Relaxed structures from a DFT study of TiF adsorbed on Al-terminated γ-TiAl(110)

They can include metastable forms and reference structures, such as a clean host or a free molecule. Learned potentials proposed many of the starting structures, and made any amorphous part.

A slab (Al48FTi37, net moment 0.6 μB), relaxed in rev-vdW-DF2 with the first 48 atoms held:
86
Lattice="12.1905 0 0 -4.0635 11.2331 0 0 0 25" pbc="T T F"
Al 0 1.404 6
Al 4.064 1.404 6
Al 8.127 1.404 6
Al 0 4.212 6
Al 4.064 4.212 6
Al 8.127 4.212 6
Al 0 7.021 6
Al 4.064 7.021 6
Al 8.127 7.021 6
Al 0 9.829 6
Al 4.064 9.829 6
Al 8.127 9.829 6
Ti 2.032 0 7.404
Ti 6.095 0 7.404
Ti 10.159 0 7.404
Ti 2.032 2.808 7.404
Ti 6.095 2.808 7.404
Ti 10.159 2.808 7.404
Ti -2.032 5.617 7.404
Ti 2.032 5.617 7.404
Ti 6.095 5.617 7.404
Ti -2.032 8.425 7.404
Ti 2.032 8.425 7.404
Ti 6.095 8.425 7.404
Al 0 1.404 8.808
Al 4.064 1.404 8.808
Al 8.127 1.404 8.808
Al 0 4.212 8.808
Al 4.064 4.212 8.808
Al 8.127 4.212 8.808
Al 0 7.021 8.808
Al 4.064 7.021 8.808
Al 8.127 7.021 8.808
Al 0 9.829 8.808
Al 4.064 9.829 8.808
Al 8.127 9.829 8.808
Ti 2.032 0 10.212
Ti 6.095 0 10.212
Ti 10.159 0 10.212
Ti 2.032 2.808 10.212
Ti 6.095 2.808 10.212
Ti 10.159 2.808 10.212
Ti -2.032 5.617 10.212
Ti 2.032 5.617 10.212
Ti 6.095 5.617 10.212
Ti -2.032 8.425 10.212
Ti 2.032 8.425 10.212
Ti 6.095 8.425 10.212
Al -0.006 1.392 11.639
Al 4.067 1.418 11.632
Al 8.129 1.4 11.639
Al -0.003 4.199 11.632
Al 4.069 4.223 11.639
Al 8.126 4.216 11.639
Al -0.001 7.004 11.615
Al 4.045 7.009 11.637
Al 8.148 7.01 11.637
Al 0.001 9.845 11.615
Al 4.043 9.84 11.637
Al 8.146 9.839 11.637
Ti 6.094 8.424 12.911
Ti 2.048 0.002 13.043
Ti 6.083 0.006 13.043
Ti 2.032 2.808 13.048
Ti 6.097 2.831 13.049
Ti 10.157 2.784 13.049
Ti -2.019 5.611 13.043
Ti 2.016 5.614 13.043
Ti -1.953 8.424 13.012
Ti 1.954 8.424 13.012
Ti 6.098 5.655 13.102
Ti 6.092 11.193 13.103
Al 0.013 1.393 14.37
Al 4.068 1.417 14.363
Al 8.108 1.401 14.372
Al -0.004 4.199 14.363
Al 4.051 4.222 14.37
Al 8.146 4.215 14.372
Al -0.002 7.007 14.367
Al 3.984 7.032 14.394
Al 8.208 7.032 14.396
Al 0.003 9.841 14.367
Al 3.981 9.818 14.395
Al 8.208 9.816 14.394
Ti 6.095 8.428 15.56
F 6.092 8.424 17.354

A slab (Al48FTi37, net moment 0.5 μB), relaxed in rev-vdW-DF2 with the first 48 atoms held:
86
Lattice="12.1905 0 0 -4.0635 11.2331 0 0 0 25" pbc="T T F"
Al 0 1.404 6
Al 4.064 1.404 6
Al 8.127 1.404 6
Al 0 4.212 6
Al 4.064 4.212 6
Al 8.127 4.212 6
Al 0 7.021 6
Al 4.064 7.021 6
Al 8.127 7.021 6
Al 0 9.829 6
Al 4.064 9.829 6
Al 8.127 9.829 6
Ti 2.032 0 7.404
Ti 6.095 0 7.404
Ti 10.159 0 7.404
Ti 2.032 2.808 7.404
Ti 6.095 2.808 7.404
Ti 10.159 2.808 7.404
Ti -2.032 5.617 7.404
Ti 2.032 5.617 7.404
Ti 6.095 5.617 7.404
Ti -2.032 8.425 7.404
Ti 2.032 8.425 7.404
Ti 6.095 8.425 7.404
Al 0 1.404 8.808
Al 4.064 1.404 8.808
Al 8.127 1.404 8.808
Al 0 4.212 8.808
Al 4.064 4.212 8.808
Al 8.127 4.212 8.808
Al 0 7.021 8.808
Al 4.064 7.021 8.808
Al 8.127 7.021 8.808
Al 0 9.829 8.808
Al 4.064 9.829 8.808
Al 8.127 9.829 8.808
Ti 2.032 0 10.212
Ti 6.095 0 10.212
Ti 10.159 0 10.212
Ti 2.032 2.808 10.212
Ti 6.095 2.808 10.212
Ti 10.159 2.808 10.212
Ti -2.032 5.617 10.212
Ti 2.032 5.617 10.212
Ti 6.095 5.617 10.212
Ti -2.032 8.425 10.212
Ti 2.032 8.425 10.212
Ti 6.095 8.425 10.212
Al 0.031 1.381 11.612
Al 4.047 1.386 11.617
Al 0.022 4.242 11.617
Al 4.052 4.224 11.61
Al -0.007 7.017 11.638
Al 4.069 7.041 11.625
Al 8.125 7.004 11.638
Al -0.007 9.818 11.634
Al 8.126 9.823 11.636
Al 4.071 9.853 11.641
Al 8.119 1.411 11.656
Al 8.113 4.203 11.657
Ti 2.047 2.802 13.006
Ti 5.965 2.804 13.025
Ti 10.289 2.802 13.002
Ti 2.068 5.644 13.025
Ti 6.061 5.606 13.03
Ti -2.042 8.392 13.042
Ti 2.042 8.441 13.046
Ti 6.091 8.45 13.045
Ti 6.067 0.016 13.051
Ti 10.193 0.044 13.097
Ti 10.143 5.57 13.109
Ti -2.048 11.216 13.053
Al 0.102 4.258 14.35
Al 4.02 1.389 14.376
Al 8.046 1.44 14.39
Al 4.038 4.222 14.364
Al 8.028 4.187 14.4
Al 0.016 7.027 14.354
Al 4.068 7.041 14.361
Al 8.097 7.008 14.364
Al -0.015 9.816 14.36
Al 8.138 9.803 14.361
Al 4.06 9.86 14.365
Al 0.147 1.373 14.508
Ti 10.204 2.765 15.458
F -0.526 1.655 16.262
